Relaxed structures from a DFT study of interstitial O in amorphous InGaZnO4 of low density (5.53 g/cm³)

They can include metastable forms and reference structures, such as a clean host or a free molecule. Learned potentials proposed many of the starting structures, and made any amorphous part.

A periodic cell (Ga24In24O97Zn24), relaxed in r2SCAN:
169
Lattice="13.0894 0 0 0 13.0894 0 0 0 13.0894" pbc="T T T"
Ga 9.483 2.515 0.045
In 1.128 0.256 0.1
O 7.697 2.311 0.101
Ga 4.039 0.835 0.183
Zn 3.616 4.131 0.203
O 7.988 9.576 0.168
O 9.746 4.359 0.256
O 9.76 6.96 0.25
In 9.732 10.818 0.341
O 11.607 12.016 0.33
In 12.998 10.318 0.536
O 4.675 2.471 0.771
O 1.79 3.593 0.758
Zn 11.477 7.606 0.825
O 4.289 10.5 0.877
O 12.994 6.187 0.959
O 5.348 8.006 1.005
Zn 5.817 11.703 1.091
Ga 6.461 2.127 1.343
O 1.499 8.935 1.343
O 2.941 0.062 1.468
O 10.416 1.86 1.485
O 11.235 9.485 1.516
Zn 2.587 11.006 1.452
Zn 7.252 8.617 1.603
O 0.129 1.127 1.669
O 4.18 5.277 1.893
In 9.29 5.713 1.941
Ga 5.569 6.472 2.031
O 9.271 12.066 1.985
O 6.19 0.393 2.071
Ga 1.03 2.642 2.146
O 7.412 6.656 2.092
O 0.818 11.474 2.068
In 11.221 0.021 2.181
O 6.562 10.445 2.428
Zn 4.718 9.332 2.468
O 6.154 3.215 2.838
Zn 4.16 3.477 2.823
O 12.705 3.689 2.762
Ga 11 2.894 2.893
O 10.994 6.854 2.949
In 12.884 5.741 3.003
Ga 8.08 11.291 3.106
Zn 1.645 8.645 3.246
O 9.84 4.233 3.347
Zn 2.72 0.407 3.386
O 2.437 2.381 3.359
O 3.121 9.905 3.391
O 4.874 7.415 3.612
In 11.131 9.697 3.569
O 9.014 9.81 3.64
O 1.502 6.753 3.677
Ga 5.889 0.202 3.836
Zn 3.311 6.148 3.784
Ga 0.378 11.438 3.814
O 11.661 11.717 3.755
O 11.252 1.376 3.929
O 0.295 9.633 4.431
O 4.273 12.711 4.352
O 7.367 12.326 4.512
Ga 6.601 3.222 4.592
O 3.783 4.385 4.58
O 1.661 12.346 4.709
Ga 10.931 6.782 4.862
O 8.257 2.486 4.98
O 7.496 7.716 4.979
O 12.409 5.731 5.137
Ga 5.722 8.1 5.124
In 3.53 10.876 5.15
O 5.859 1.585 5.168
Ga 8.803 8.937 5.25
Zn 2.386 3.147 5.272
O 10.656 8.557 5.293
O 5.385 9.877 5.435
In 9.438 4.041 5.541
O 6.418 4.783 5.467
O 9.457 6.047 5.569
Ga 11.309 1.238 5.75
Zn 1.172 6.279 5.825
In 7.979 0.721 5.992
O 3.081 6.528 6.043
Ga 4.606 5.28 6.088
O 11.056 3.041 6.181
Zn 6.739 10.973 6.226
Ga 0.746 9.576 6.308
O 2.647 1.624 6.393
O 9.906 0.266 6.465
O 1.259 4.245 6.515
In 4.509 0.84 6.626
In 7.554 6.233 6.592
O 5.5 6.959 6.616
O 2.588 9.568 6.581
O 8.302 10.004 6.608
In 1.384 12.994 6.739
O 12.782 1.063 6.789
O 0.344 7.866 6.788
O 0.004 11.111 7.027
O 3.446 12.118 6.955
O 6.465 12.725 7.077
In 12.433 4.094 7.211
Zn 3.7 7.83 7.318
O 4.332 4.095 7.416
O 8.607 4.499 7.601
Zn 2.487 4.058 8.044
O 11.637 5.845 8.082
O 8.454 7.326 8.095
Ga 12.317 7.556 8.155
Zn 8.929 9.196 8.269
Zn 9.612 0.191 8.414
O 8.076 1.414 8.534
O 11.075 8.911 8.536
O 4.684 9.095 8.477
In 3.412 10.715 8.456
In 11.564 11.077 8.482
O 5.013 1.347 8.694
O 9.436 11.241 8.742
Ga 6.57 0.37 8.832
Zn 12.791 1.214 8.842
O 1.384 0.15 8.916
O 1.718 5.734 8.856
In 9.695 5.904 8.882
O 12.254 3.046 9.072
Zn 8.112 3.341 9.112
Zn 4.918 3.386 9.113
O 11.293 0.052 9.269
O 2.765 6.71 9.261
O 1.714 10.115 9.399
O 3.03 3.116 9.636
In 3.014 1.114 9.917
O 6.5 4.055 9.909
O 0.028 7.564 9.861
Ga 5.783 8.735 9.91
O 7.612 9.128 10.04
O 3.684 12.146 10.047
Zn 1.803 8.388 10.064
O 6.648 12.131 10.057
O 9.639 4.273 10.318
Zn 0.41 5.639 10.341
O 5.314 7.016 10.417
O 12.219 10.834 10.466
In 1.049 11.727 10.541
Ga 11.279 3.337 10.616
In 8.433 11.058 10.56
O 10.157 6.945 10.71
In 11.561 8.762 10.734
Ga 6.207 5.462 11.039
Ga 3.515 6.382 11.076
Ga 5.13 11.754 11.11
O 5.236 9.932 11.229
O 0.106 0.431 11.353
O 12.312 4.612 11.454
O 9.91 9.69 11.54
In 11.189 12.992 11.457
O 10.556 1.996 11.663
O 7.75 6.12 11.747
O 2.945 8.095 11.729
O 1.803 5.77 11.838
In 8.517 8.116 11.829
O 4.56 5.08 11.897
Ga 9.59 5.528 11.922
O 9.26 12.33 11.921
O 2.765 1.073 11.993
O 12.67 8.52 12.488
O 1.469 11.318 12.561
O 5.351 12.778 12.606
Zn 4.361 9.041 12.712
Zn 0.449 4.568 12.922
In 1.339 7.449 13.06

A periodic cell (Ga24In24O97Zn24), relaxed in HSE06:
169
Lattice="13.0894 0 0 0 13.0894 0 0 0 13.0894" pbc="T T T"
In 1.123 0.259 0.091
O 7.697 2.291 0.135
Ga 9.473 2.512 0.054
Ga 4.026 0.83 0.168
Zn 3.642 4.13 0.21
O 9.714 4.355 0.243
O 9.756 6.943 0.236
O 8.022 9.549 0.168
In 9.727 10.818 0.331
O 11.59 12.011 0.331
In 12.98 10.324 0.552
O 4.679 2.455 0.749
O 1.805 3.586 0.759
Zn 11.46 7.604 0.844
O 4.276 10.5 0.881
O 13.008 6.202 0.966
O 5.348 8.008 1.015
Zn 5.793 11.71 1.098
O 1.48 8.951 1.343
Ga 6.442 2.111 1.352
Zn 2.566 11.005 1.431
O 2.932 0.064 1.458
O 10.429 1.86 1.478
O 11.231 9.488 1.538
Zn 7.246 8.607 1.588
O 0.135 1.131 1.652
O 4.201 5.267 1.897
In 9.28 5.69 1.924
Ga 5.571 6.473 2.033
O 9.277 12.057 1.976
O 6.18 0.383 2.083
Ga 1.035 2.641 2.139
O 7.412 6.634 2.079
O 0.805 11.474 2.077
In 11.218 0.024 2.173
O 6.568 10.441 2.414
Zn 4.709 9.338 2.465
O 12.709 3.696 2.74
Ga 11.011 2.895 2.884
O 6.126 3.171 2.864
Zn 4.147 3.491 2.853
O 10.976 6.797 2.907
In 12.895 5.741 2.994
Ga 8.069 11.303 3.091
Zn 1.627 8.66 3.247
O 9.822 4.205 3.333
Zn 2.716 0.407 3.383
O 2.425 2.383 3.369
O 3.12 9.899 3.408
O 4.886 7.412 3.611
In 11.11 9.747 3.573
O 1.506 6.759 3.661
O 9.011 9.849 3.663
Ga 5.878 0.201 3.845
Zn 3.313 6.167 3.809
Ga 0.381 11.444 3.821
O 11.668 11.739 3.753
O 11.262 1.381 3.92
O 4.267 12.698 4.343
O 0.288 9.65 4.446
O 7.365 12.335 4.499
Ga 6.588 3.212 4.612
O 3.766 4.395 4.602
O 1.654 12.349 4.723
Ga 10.912 6.765 4.812
O 8.239 2.491 5.016
O 7.507 7.71 4.97
O 12.413 5.762 5.099
Ga 5.739 8.097 5.114
O 5.85 1.57 5.183
O 10.649 8.54 5.237
Ga 8.804 8.934 5.24
In 3.534 10.873 5.151
Zn 2.376 3.149 5.298
O 5.385 9.869 5.435
In 9.453 4.024 5.534
O 6.407 4.774 5.481
O 9.456 6.023 5.543
Ga 11.324 1.246 5.739
Zn 1.163 6.289 5.827
In 7.985 0.704 5.973
O 3.082 6.547 6.038
Ga 4.602 5.294 6.1
O 11.089 3.055 6.154
Zn 6.742 10.957 6.239
Ga 0.744 9.582 6.314
O 2.659 1.613 6.398
O 9.909 0.294 6.454
O 1.24 4.253 6.547
In 4.513 0.83 6.637
In 7.564 6.219 6.572
O 5.511 6.964 6.601
O 2.585 9.586 6.587
O 8.298 9.975 6.61
In 1.392 12.997 6.745
O 12.782 1.043 6.79
O 0.348 7.876 6.808
O 3.453 12.116 6.95
O 0 11.102 7.051
O 6.496 12.72 7.075
In 12.428 4.078 7.247
Zn 3.717 7.871 7.287
O 4.325 4.136 7.439
O 8.627 4.495 7.592
Zn 2.493 4.082 8.072
O 11.639 5.839 8.084
O 8.454 7.294 8.081
Ga 12.313 7.551 8.159
Zn 8.929 9.165 8.265
Zn 9.628 0.193 8.4
O 11.067 8.895 8.535
O 4.697 9.124 8.473
In 3.424 10.736 8.464
In 11.556 11.059 8.485
O 8.093 1.414 8.551
O 5.043 1.348 8.669
O 9.446 11.238 8.721
Ga 6.593 0.372 8.825
Zn 12.781 1.189 8.844
O 1.388 0.134 8.926
O 1.737 5.749 8.904
In 9.7 5.896 8.875
O 12.231 3.022 9.077
Zn 8.11 3.345 9.107
Zn 4.924 3.372 9.106
O 11.29 0.029 9.287
O 2.751 6.709 9.293
O 1.763 10.138 9.443
O 3.04 3.08 9.631
In 3.014 1.095 9.915
O 6.499 4.069 9.905
O 0.022 7.573 9.865
Ga 5.787 8.748 9.907
O 7.618 9.13 10.034
O 3.755 12.175 10.01
Zn 1.801 8.397 10.07
O 6.689 12.146 10.06
O 9.648 4.283 10.318
Zn 0.41 5.659 10.373
O 5.307 7.039 10.425
O 12.225 10.794 10.44
In 8.459 11.052 10.533
In 1.01 11.72 10.548
Ga 11.278 3.34 10.628
O 10.152 6.942 10.698
In 11.556 8.752 10.737
Ga 6.197 5.479 11.024
Ga 3.509 6.404 11.095
Ga 5.169 11.768 11.097
O 5.253 9.946 11.225
O 0.083 0.411 11.36
O 12.335 4.587 11.459
O 9.911 9.687 11.527
In 11.17 13.014 11.469
O 10.543 2.001 11.668
O 7.741 6.137 11.729
O 2.938 8.107 11.749
In 8.531 8.115 11.816
O 4.558 5.098 11.89
Ga 9.566 5.53 11.913
O 1.798 5.803 11.863
O 9.267 12.309 11.906
O 2.751 1.045 11.98
O 12.651 8.534 12.498
O 1.434 11.325 12.565
O 5.342 12.778 12.603
Zn 4.375 9.053 12.706
Zn 0.466 4.584 12.938
In 1.32 7.477 13.063

A periodic cell (Ga24In24O97Zn24, charge -1, net moment 1 μB), relaxed in HSE06:
169
Lattice="13.0894 0 0 0 13.0894 0 0 0 13.0894" pbc="T T T"
In 1.139 0.304 0.054
O 7.664 2.269 0.149
Zn 3.631 4.282 0.103
Ga 4.029 0.912 0.176
Ga 9.436 2.507 0.151
O 9.768 6.931 0.233
O 8.087 9.545 0.201
O 9.654 4.353 0.3
In 9.778 10.807 0.344
O 11.638 12.021 0.344
In 13.011 10.317 0.554
O 1.814 3.647 0.727
O 4.65 2.563 0.762
Zn 11.473 7.606 0.8
O 13.004 6.224 0.906
O 4.261 10.535 0.861
O 5.375 8.069 1.043
Zn 5.751 11.773 1.081
O 1.497 8.953 1.311
O 2.918 0.108 1.43
Ga 6.417 2.167 1.375
Zn 2.555 11.037 1.401
O 11.257 9.48 1.538
O 0.127 1.171 1.595
O 10.39 1.837 1.563
Zn 7.266 8.647 1.615
O 4.222 5.304 1.826
In 9.261 5.687 1.959
Ga 5.578 6.52 2.043
O 9.351 12.018 2.002
O 6.029 0.455 2.055
Ga 1.04 2.676 2.098
O 7.42 6.665 2.109
O 0.812 11.463 2.115
In 11.267 0.014 2.206
O 6.551 10.519 2.371
Zn 4.72 9.395 2.457
O 12.703 3.713 2.699
Zn 4.171 3.496 2.758
Ga 11.03 2.888 2.937
O 6.18 3.223 2.892
In 12.841 5.77 2.928
O 10.904 6.829 2.869
Ga 8.055 11.34 3.075
Zn 1.647 8.649 3.217
O 2.405 2.36 3.334
Zn 2.69 0.386 3.378
O 9.836 4.192 3.375
O 3.134 9.895 3.427
O 1.493 6.74 3.533
O 4.859 7.388 3.623
In 11.01 9.739 3.558
Zn 3.282 6.129 3.727
O 8.909 9.828 3.654
Ga 5.853 0.227 3.833
O 11.679 11.681 3.779
O 11.353 1.361 3.948
Ga 0.395 11.374 3.866
O 7.435 12.514 4.346
O 4.251 12.7 4.358
O 3.788 4.347 4.516
O 0.379 9.607 4.513
Ga 6.603 3.208 4.661
O 1.64 12.349 4.744
Ga 10.818 6.778 4.778
O 12.368 5.862 4.989
O 8.234 2.499 5.148
O 7.398 7.714 5.053
O 5.822 1.579 5.183
Zn 2.384 3.117 5.238
Ga 5.614 8.087 5.173
O 10.547 8.553 5.226
In 3.558 10.847 5.176
Ga 8.679 8.971 5.263
O 5.397 9.881 5.425
O 9.355 6.015 5.482
In 9.508 4.017 5.615
O 6.333 4.747 5.573
Zn 1.083 6.234 5.705
Ga 11.373 1.289 5.776
O 3.001 6.489 5.87
In 8.001 0.606 5.964
Ga 4.518 5.282 6.031
O 11.244 3.126 6.074
O 2.671 1.622 6.435
O 1.249 4.252 6.42
Ga 0.834 9.528 6.369
O 9.946 0.351 6.486
In 4.519 0.78 6.614
In 7.5 6.208 6.599
O 5.363 6.961 6.664
O 2.687 9.482 6.7
O 8.248 9.963 6.686
O 0.405 7.821 6.845
In 1.397 12.997 6.774
O 12.783 1.022 6.883
Zn 6.471 10.604 6.915
O 3.427 12.09 6.954
O 0.079 11.054 7.096
O 6.492 12.665 7.102
O 4.144 4.175 7.421
Zn 3.453 7.598 7.389
In 12.469 3.974 7.464
O 8.63 4.483 7.6
O 11.494 5.824 7.937
Zn 2.388 4.022 8.063
O 8.361 7.263 8.135
Ga 12.255 7.474 8.095
Zn 8.984 9.115 8.274
Zn 9.706 0.26 8.429
O 5.35 9.733 8.364
O 11.056 8.848 8.506
In 3.552 10.723 8.486
In 11.578 11.02 8.479
O 5.077 1.402 8.633
O 8.126 1.417 8.598
O 9.484 11.246 8.686
Ga 6.616 0.386 8.815
In 9.653 5.883 8.902
O 1.42 0.177 8.963
Zn 12.76 1.151 8.97
O 11.667 2.744 9.041
Zn 4.985 3.437 9.01
O 0.794 4.272 8.966
Zn 8.129 3.331 9.118
O 2.9 6.968 9.152
O 11.307 13.006 9.377
O 1.941 10.148 9.519
O 3.144 3.154 9.639
O 6.517 4.189 9.806
O 0.016 7.428 9.782
In 3.071 1.132 9.897
Zn 1.756 8.346 9.91
Ga 5.963 8.903 9.891
O 3.84 12.246 9.988
O 7.785 9.18 10.08
O 6.771 12.21 10.099
Zn 0.448 5.541 10.328
O 5.431 7.202 10.33
O 9.554 4.3 10.391
O 12.37 10.643 10.352
In 8.564 11.102 10.522
In 1.047 11.708 10.535
Ga 11.16 3.312 10.685
O 10.162 6.936 10.702
In 11.597 8.677 10.71
Ga 6.221 5.6 10.941
Ga 3.555 6.559 10.87
Ga 5.233 11.823 11.095
O 0.084 0.419 11.331
O 5.324 10.002 11.251
O 12.249 4.544 11.479
In 11.167 13.07 11.545
O 10.018 9.708 11.554
O 4.55 5.234 11.744
O 1.803 5.82 11.748
O 10.487 1.988 11.778
O 7.734 6.184 11.758
O 2.968 8.137 11.751
In 8.602 8.142 11.842
Ga 9.535 5.525 11.949
O 2.769 1.129 11.959
O 9.285 12.318 11.962
O 12.681 8.537 12.476
O 1.443 11.37 12.572
O 5.334 12.856 12.593
Zn 4.391 9.076 12.689
Zn 0.448 4.602 12.889
In 1.362 7.478 12.999

A periodic cell (Ga24In24O97Zn24, charge -2), relaxed in r2SCAN:
169
Lattice="13.0894 0 0 0 13.0894 0 0 0 13.0894" pbc="T T T"
In 1.154 0.266 0.094
O 7.689 2.259 0.106
Ga 9.469 2.495 0.122
Zn 3.613 4.261 0.092
Ga 4.05 0.88 0.202
O 8.053 9.556 0.219
O 9.695 4.343 0.315
O 9.777 6.933 0.262
O 11.651 12.022 0.349
In 9.776 10.812 0.364
In 13.018 10.312 0.544
O 1.811 3.649 0.714
O 4.669 2.549 0.757
Zn 11.486 7.616 0.792
O 12.986 6.223 0.931
O 4.284 10.51 0.876
O 5.393 8.046 1.029
Zn 5.783 11.738 1.09
O 1.503 8.944 1.331
Ga 6.451 2.156 1.35
Zn 2.576 10.995 1.444
O 2.947 0.064 1.459
O 11.255 9.48 1.529
O 0.13 1.159 1.628
O 10.394 1.829 1.56
Zn 7.281 8.639 1.656
O 4.219 5.287 1.815
O 6.061 0.442 2.042
In 9.286 5.707 1.993
Ga 5.577 6.498 2.041
O 9.325 12.051 1.997
Ga 1.052 2.674 2.095
O 7.423 6.668 2.133
O 0.819 11.472 2.103
In 11.27 0.003 2.221
O 6.558 10.495 2.406
Zn 4.727 9.354 2.47
Zn 4.194 3.471 2.736
O 12.712 3.71 2.691
Ga 11.04 2.883 2.93
O 6.218 3.23 2.856
O 10.912 6.916 2.94
In 12.814 5.771 2.971
Ga 8.078 11.321 3.095
Zn 1.656 8.605 3.229
O 2.453 2.34 3.282
Zn 2.712 0.373 3.393
O 9.882 4.213 3.385
O 3.122 9.877 3.409
O 1.491 6.713 3.548
O 4.839 7.395 3.608
In 11.073 9.641 3.58
O 8.952 9.803 3.64
Zn 3.275 6.092 3.747
Ga 5.874 0.215 3.824
O 11.665 11.648 3.777
Ga 0.384 11.356 3.853
O 11.347 1.368 3.966
O 4.273 12.683 4.35
O 7.442 12.489 4.365
O 3.825 4.315 4.497
O 0.333 9.566 4.479
Ga 6.623 3.212 4.632
O 1.667 12.29 4.725
Ga 10.81 6.788 4.871
O 12.332 5.823 5.04
O 7.388 7.754 5.037
O 8.26 2.497 5.111
O 5.85 1.577 5.172
Zn 2.377 3.08 5.186
Ga 5.6 8.098 5.163
In 3.544 10.842 5.17
O 10.542 8.563 5.323
Ga 8.678 8.999 5.277
O 9.285 6.017 5.424
O 5.396 9.894 5.419
O 6.355 4.768 5.512
In 9.505 4.029 5.64
Ga 11.357 1.287 5.799
Zn 1.089 6.128 5.763
O 3.003 6.452 5.864
In 7.986 0.621 5.976
Ga 4.539 5.248 6.03
O 11.185 3.094 6.204
O 1.187 4.14 6.215
O 2.679 1.55 6.323
Ga 0.813 9.486 6.354
O 9.935 0.312 6.486
In 4.53 0.774 6.62
In 7.477 6.231 6.594
O 5.36 6.968 6.651
O 2.674 9.45 6.666
O 8.249 10.015 6.691
O 0.394 7.785 6.829
In 1.411 12.958 6.759
O 12.772 0.946 6.865
Zn 6.456 10.612 6.918
O 3.446 12.058 6.968
O 0.079 11.035 7.058
O 6.473 12.659 7.112
In 12.514 4.117 7.409
O 4.189 4.199 7.445
Zn 3.446 7.578 7.367
O 8.563 4.502 7.611
O 11.328 5.912 7.806
Zn 2.359 4.173 8.036
O 8.32 7.318 8.135
Ga 12.267 7.444 8.115
Zn 9.009 9.15 8.269
Zn 9.667 0.233 8.429
O 5.354 9.714 8.357
O 11.071 8.89 8.512
In 3.525 10.666 8.49
In 11.599 11.059 8.474
O 8.108 1.42 8.577
O 0.814 5.107 8.588
O 5.046 1.386 8.662
O 9.482 11.262 8.721
Ga 6.592 0.389 8.829
O 1.415 0.148 8.939
Zn 12.805 1.174 8.911
In 9.593 5.91 8.922
O 11.975 2.877 9.097
Zn 8.079 3.332 9.116
Zn 4.864 3.45 9.087
O 2.997 7.085 9.168
O 11.31 13.083 9.332
O 1.845 10.123 9.456
O 3.014 3.123 9.615
O 13.062 7.495 9.822
In 3.05 1.134 9.915
O 6.472 4.128 9.851
Zn 1.732 8.325 9.91
Ga 5.97 8.877 9.882
O 3.753 12.188 10.038
O 7.789 9.175 10.09
O 6.732 12.197 10.102
Zn 0.414 5.54 10.339
O 9.574 4.273 10.373
O 5.472 7.182 10.379
O 12.309 10.768 10.424
In 1.094 11.719 10.544
In 8.533 11.105 10.556
Ga 11.205 3.315 10.676
O 10.15 6.941 10.722
In 11.586 8.738 10.709
Ga 3.573 6.569 10.877
Ga 6.231 5.559 10.975
Ga 5.192 11.797 11.105
O 5.317 9.975 11.246
O 0.126 0.427 11.351
O 12.216 4.602 11.52
In 11.21 13.019 11.504
O 9.995 9.706 11.587
O 1.801 5.809 11.74
O 10.528 1.976 11.75
O 4.541 5.218 11.758
O 7.758 6.134 11.782
O 2.975 8.141 11.77
In 8.578 8.125 11.867
O 2.783 1.096 11.998
Ga 9.587 5.51 11.96
O 9.293 12.341 11.97
O 12.687 8.534 12.475
O 1.485 11.331 12.577
O 5.357 12.822 12.607
Zn 4.407 9.055 12.7
Zn 0.434 4.607 12.908
In 1.371 7.464 13.011

A periodic cell (Ga24In24O97Zn24, charge -2), relaxed in HSE06:
169
Lattice="13.0894 0 0 0 13.0894 0 0 0 13.0894" pbc="T T T"
In 1.149 0.265 0.088
O 7.688 2.246 0.135
Ga 9.46 2.496 0.127
Zn 3.638 4.262 0.099
Ga 4.037 0.879 0.189
O 9.775 6.919 0.241
O 8.089 9.531 0.216
O 9.666 4.342 0.297
In 9.774 10.811 0.354
O 11.635 12.018 0.353
In 12.998 10.316 0.565
O 4.668 2.538 0.743
O 1.82 3.646 0.713
Zn 11.471 7.61 0.818
O 13.005 6.239 0.932
O 4.271 10.513 0.885
O 5.389 8.051 1.047
Zn 5.758 11.748 1.096
O 1.485 8.96 1.329
O 2.937 0.067 1.447
Ga 6.434 2.144 1.357
Zn 2.553 10.99 1.417
O 0.135 1.162 1.612
O 10.406 1.832 1.551
Zn 7.271 8.632 1.633
O 11.249 9.483 1.559
O 4.242 5.278 1.815
In 9.272 5.679 1.967
Ga 5.58 6.5 2.048
O 9.337 12.039 1.993
O 6.05 0.437 2.051
Ga 1.053 2.674 2.086
O 7.424 6.649 2.117
O 0.809 11.471 2.112
In 11.267 0.013 2.213
O 6.565 10.495 2.389
Zn 4.716 9.363 2.472
O 12.71 3.714 2.673
Zn 4.187 3.482 2.754
Ga 11.041 2.888 2.924
O 6.198 3.198 2.874
O 10.898 6.841 2.887
In 12.836 5.767 2.957
Ga 8.066 11.336 3.079
Zn 1.638 8.618 3.23
O 2.44 2.341 3.287
Zn 2.71 0.371 3.388
O 9.851 4.186 3.375
O 3.123 9.866 3.433
O 1.499 6.718 3.528
O 4.853 7.384 3.617
In 11.046 9.713 3.591
O 8.944 9.849 3.673
Ga 5.86 0.218 3.83
Zn 3.278 6.108 3.771
O 11.678 11.682 3.78
Ga 0.392 11.366 3.861
O 11.347 1.379 3.96
O 7.44 12.507 4.348
O 4.268 12.663 4.332
O 3.815 4.324 4.513
O 0.332 9.588 4.492
Ga 6.605 3.201 4.647
O 1.663 12.298 4.74
Ga 10.796 6.771 4.806
O 12.339 5.854 5.003
O 7.398 7.741 5.037
O 8.236 2.496 5.141
O 5.828 1.569 5.178
Zn 2.367 3.079 5.198
Ga 5.612 8.089 5.166
In 3.553 10.837 5.176
O 10.536 8.544 5.258
Ga 8.678 8.99 5.273
O 9.302 5.995 5.431
O 5.396 9.88 5.43
O 6.348 4.757 5.526
In 9.503 4.011 5.64
Ga 11.367 1.297 5.791
Zn 1.079 6.126 5.775
O 2.999 6.457 5.875
In 7.997 0.606 5.959
Ga 4.534 5.252 6.043
O 11.19 3.1 6.205
O 1.166 4.138 6.224
O 2.686 1.545 6.335
Ga 0.813 9.495 6.358
O 9.938 0.332 6.476
In 4.534 0.779 6.636
In 7.486 6.215 6.582
O 5.367 6.962 6.645
O 2.67 9.472 6.681
O 8.249 9.976 6.702
O 0.393 7.798 6.841
In 1.418 12.964 6.764
O 12.774 0.934 6.86
Zn 6.465 10.604 6.924
O 3.456 12.066 6.96
O 0.074 11.028 7.08
O 6.505 12.662 7.107
In 12.511 4.106 7.43
Zn 3.447 7.584 7.372
O 4.182 4.218 7.46
O 8.573 4.495 7.606
O 11.346 5.9 7.828
Zn 2.357 4.151 8.054
O 8.315 7.281 8.131
Ga 12.262 7.446 8.116
Zn 9.006 9.111 8.274
Zn 9.684 0.234 8.418
O 5.353 9.737 8.377
O 11.059 8.874 8.508
In 3.538 10.7 8.494
In 11.589 11.038 8.473
O 5.082 1.39 8.637
O 8.13 1.421 8.603
O 0.812 5.077 8.605
O 9.492 11.263 8.704
Ga 6.618 0.391 8.821
O 1.417 0.131 8.95
Zn 12.79 1.15 8.905
In 9.601 5.898 8.909
O 11.968 2.861 9.101
Zn 8.079 3.336 9.118
Zn 4.875 3.435 9.078
O 2.998 7.105 9.182
O 11.309 13.058 9.353
O 1.906 10.154 9.51
O 3.031 3.084 9.615
O 13.065 7.509 9.818
In 3.047 1.114 9.918
O 6.471 4.141 9.852
Zn 1.731 8.348 9.901
Ga 5.974 8.896 9.894
O 3.83 12.225 10.001
O 7.796 9.178 10.088
O 6.774 12.211 10.104
Zn 0.415 5.553 10.343
O 9.585 4.282 10.37
O 5.468 7.206 10.386
O 12.323 10.716 10.386
In 8.56 11.1 10.532
In 1.051 11.711 10.55
Ga 11.211 3.321 10.68
O 10.145 6.941 10.705
In 11.583 8.721 10.713
Ga 3.566 6.594 10.89
Ga 6.221 5.577 10.961
Ga 5.234 11.816 11.095
O 5.344 9.998 11.26
O 0.104 0.405 11.361
O 12.238 4.582 11.518
In 11.19 13.048 11.52
O 10.001 9.707 11.575
O 4.536 5.236 11.748
O 1.793 5.845 11.746
O 10.518 1.987 11.752
O 7.751 6.151 11.762
O 2.975 8.151 11.794
Ga 9.565 5.513 11.945
In 8.596 8.124 11.853
O 2.766 1.073 11.989
O 9.3 12.322 11.959
O 12.664 8.548 12.49
O 1.448 11.335 12.581
O 5.348 12.829 12.604
Zn 4.417 9.069 12.699
Zn 0.456 4.629 12.909
In 1.353 7.494 13.004
